Relaxed point defects in ZnInAsTe (Pmn21)

Each is one defect in a periodic cell, named by the atoms that it adds and removes. Nearby atoms may have rearranged, and its site needn't be the most stable one. Unless it was free, the lattice is the bulk crystal's, which may come from another functional.

One As vacancy (As11In12Te12Zn12, charge +1), relaxed in r2SCAN:
47
Lattice="0 8.649 -6.1145 0 8.649 6.1145 12.953 0 0" pbc="T T T"
Te 6.476 9.698 -4.601
Te 2.113 9.782 -4.532
Te 10.83 9.78 -4.528
Zn 2.128 7.432 -3.257
Zn 10.811 7.432 -3.245
Zn 6.469 7.482 -3.088
In 6.477 12.037 -2.961
In 2.184 12.159 -2.863
In 10.768 12.154 -2.862
Te 12.949 7.524 -1.619
Te 4.257 7.577 -1.612
Te 8.679 7.574 -1.606
As 4.292 3.187 -1.45
As 8.656 3.181 -1.45
As 12.951 3.147 -1.449
As 4.334 11.838 -1.392
As 8.618 11.85 -1.396
In 12.943 13.545 -0.395
Zn 4.337 9.771 -0.114
Zn 8.618 9.78 -0.127
Zn 4.291 1.219 -0.019
Zn 8.663 1.212 -0.018
Zn 12.948 1.175 -0.027
In 12.948 5.223 0.134
In 4.319 5.28 0.133
In 8.618 5.276 0.133
In 4.307 13.951 0.181
In 8.641 13.958 0.184
Zn 0 9.248 0.292
As 2.008 14.082 1.438
Te 2.211 9.721 1.506
Te 6.479 9.681 1.475
Te 10.74 9.72 1.502
As 10.934 14.085 1.45
As 6.471 5.526 1.634
As 2.137 5.566 1.631
As 10.806 5.553 1.63
As 6.473 14.141 1.645
Zn 6.488 7.518 3.043
Zn 2.169 7.536 3.066
Zn 10.812 7.532 3.056
In 6.474 12.014 3.188
In 2.135 12.108 3.162
In 10.812 12.102 3.164
Te 0.012 7.62 4.581
Te 4.326 7.64 4.604
Te 8.651 7.639 4.602

Te in place of one In atom (As12In11Te13Zn12, charge +3), relaxed in r2SCAN:
48
Lattice="0 8.649 -6.1145 0 8.649 6.1145 12.953 0 0" pbc="T T T"
Te 6.468 9.644 -4.649
Te 10.775 9.648 -4.612
Te 2.166 9.655 -4.607
Zn 2.239 7.44 -3.114
Zn 10.722 7.438 -3.113
Zn 6.48 7.472 -3.127
In 6.475 11.966 -2.975
In 2.157 11.921 -2.901
In 10.789 11.911 -2.901
Te 0.004 7.717 -1.592
Te 4.335 7.625 -1.548
Te 8.625 7.627 -1.547
As 4.333 11.841 -1.46
As 8.617 11.834 -1.459
As 4.335 3.127 -1.429
As 8.607 3.122 -1.427
As 12.949 3.143 -1.434
As 12.95 11.838 -1.447
Zn 4.324 1.104 -0.087
Zn 8.608 1.099 -0.082
Zn 4.326 9.838 -0.076
Zn 8.637 9.838 -0.068
Zn 12.947 1.142 0.042
In 4.403 5.278 0.036
In 8.558 5.276 0.032
Zn -0.001 9.906 0.035
Te 0.005 5.319 0.133
In 4.34 13.934 0.12
In 8.61 13.933 0.116
In 12.95 13.94 0.15
Te 2.168 9.726 1.506
Te 6.478 9.696 1.463
Te 10.792 9.719 1.514
As 6.482 5.477 1.644
As 2.165 14.137 1.599
As 6.476 14.125 1.625
As 10.782 14.133 1.601
As 2.209 5.484 1.656
As 10.751 5.471 1.653
Zn 6.476 7.507 2.968
Zn 2.118 7.567 3.014
Zn 10.836 7.555 3.016
In 6.47 11.994 3.147
In 2.243 12.062 3.171
In 10.697 12.056 3.171
Te 4.314 7.568 4.505
Te 8.643 7.57 4.504
Te 0.001 7.641 4.568

Zn in place of one Te atom (As12In12Te11Zn13, charge -1, atomic moments summing to 0.5 μB), relaxed in r2SCAN:
48
Lattice="0 8.649 -6.1145 0 8.649 6.1145 12.953 0 0" pbc="T T T"
Te 2.056 9.631 -4.742
Te 10.825 9.663 -4.691
Te 6.455 9.695 -4.591
Zn 2.147 7.442 -3.189
Zn 10.816 7.428 -3.192
Zn 6.477 7.456 -3.102
In 2.119 11.91 -2.979
In 10.839 11.948 -2.944
In 6.476 12.005 -2.881
Te 0.002 7.608 -1.579
Te 4.291 7.603 -1.569
Te 8.672 7.6 -1.569
As 12.938 3.318 -1.452
As 4.284 3.179 -1.438
As 8.675 3.205 -1.416
As 0.012 11.675 -1.435
As 4.284 11.802 -1.442
As 8.665 11.82 -1.431
Zn 12.848 1.176 -0.396
In 0.054 14.065 -0.322
Zn 8.661 9.812 -0.057
Zn 4.285 1.178 -0.046
Zn 8.621 1.199 -0.028
Zn 0.002 9.738 -0.006
Zn 4.287 9.809 -0.044
In 4.299 5.283 0.148
In 8.687 5.308 0.185
In 0.004 5.364 0.175
In 4.296 13.906 0.162
In 8.673 13.923 0.171
Te 6.481 9.694 1.502
As 2.074 14.111 1.522
As 10.921 14.124 1.49
As 6.482 5.464 1.631
Te 2.152 9.633 1.565
Te 10.797 9.662 1.561
As 6.48 14.101 1.632
As 2.158 5.489 1.696
As 10.834 5.538 1.742
Zn 6.484 7.476 2.978
In 2.129 12.053 3.141
In 10.808 12.089 3.131
Zn 2.184 7.432 3.18
Zn 10.78 7.529 3.212
In 6.482 12.021 3.239
Zn 0.034 7.71 4.525
Te 4.385 7.596 4.602
Te 8.574 7.625 4.616

Zn in place of one As atom (As11In12Te12Zn13, charge +1), relaxed in r2SCAN:
48
Lattice="0 8.649 -6.1145 0 8.649 6.1145 12.953 0 0" pbc="T T T"
Te 2.208 9.555 -4.724
Te 6.487 9.675 -4.627
Te 10.855 9.909 -4.458
Zn 2.125 7.331 -3.266
Zn 6.421 7.486 -3.081
Zn 10.751 7.634 -3.095
In 6.501 12.026 -3.009
In 2.289 11.677 -2.878
In 10.695 12.362 -2.764
Te 0.017 7.505 -1.613
Te 4.227 7.522 -1.585
Te 8.6 7.649 -1.556
As 4.295 3.171 -1.468
As 8.642 3.18 -1.453
As 12.949 3.168 -1.456
As 4.443 11.741 -1.424
Zn 0.113 11.756 -1.428
As 8.557 11.9 -1.381
Zn 4.369 1.144 -0.139
Zn 4.411 9.727 -0.088
Zn 8.639 9.85 -0.084
Zn 8.692 1.242 0.015
Zn 12.931 1.217 -0.02
Zn 0.213 9.51 -0.009
In 12.593 14.006 -0.025
In 8.626 5.298 0.09
In 4.256 13.875 0.093
In 0.051 5.214 0.176
In 4.29 5.231 0.169
In 8.521 14.026 0.158
Te 10.898 9.85 1.344
As 1.977 13.988 1.417
Te 2.281 9.599 1.527
Te 6.53 9.663 1.516
As 6.49 5.512 1.604
As 10.802 5.62 1.578
As 6.371 14.153 1.637
As 10.649 14.256 1.684
As 2.149 5.295 1.755
Zn 10.828 7.642 2.917
Zn 2.187 7.355 3.036
Zn 6.544 7.478 3.035
In 2.132 12.002 3.139
In 6.466 12.02 3.172
In 10.798 12.101 3.182
Te 4.362 7.559 4.54
Te 12.939 7.703 4.517
Te 8.715 7.7 4.568

Zn in place of one As atom (As11In12Te12Zn13, charge -1), relaxed in r2SCAN:
48
Lattice="0 8.649 -6.1145 0 8.649 6.1145 12.953 0 0" pbc="T T T"
Te 6.468 9.687 -4.653
Te 2.189 9.709 -4.624
Te 10.754 9.696 -4.636
Zn 10.756 7.485 -3.154
Zn 2.222 7.497 -3.146
Zn 6.486 7.505 -3.073
In 6.47 12.039 -3.006
In 2.205 11.887 -2.664
In 10.741 11.884 -2.693
Te 0.01 7.441 -1.618
As 4.29 3.191 -1.471
As 8.659 3.186 -1.477
As 12.951 3.182 -1.451
Te 4.321 7.625 -1.522
Te 8.651 7.627 -1.528
As 4.454 11.839 -1.389
As 8.497 11.835 -1.4
Zn 12.936 11.804 -1.434
Zn 0.008 9.611 -0.251
Zn 4.3 1.17 -0.111
Zn 8.635 1.171 -0.107
In 0.024 13.978 -0.116
Zn 12.95 1.227 -0.018
Zn 4.362 9.84 -0.034
Zn 8.593 9.84 -0.036
In 8.688 5.269 0.136
In 8.66 13.951 0.146
In 12.946 5.209 0.212
In 4.25 5.267 0.15
In 4.316 13.958 0.158
Te 2.121 9.723 1.411
Te 10.835 9.713 1.411
As 6.472 5.492 1.559
Te 6.476 9.681 1.563
As 2.124 14.184 1.578
As 6.492 14.185 1.628
As 10.852 14.171 1.564
As 2.139 5.371 1.732
As 10.792 5.371 1.723
Zn 2.124 7.479 2.935
Zn 10.822 7.474 2.94
Zn 6.473 7.443 3.011
In 2.129 12.071 3.132
In 10.822 12.065 3.126
In 6.474 12.065 3.187
Te 4.296 7.606 4.52
Te 8.651 7.608 4.521
Te 12.951 7.772 4.509
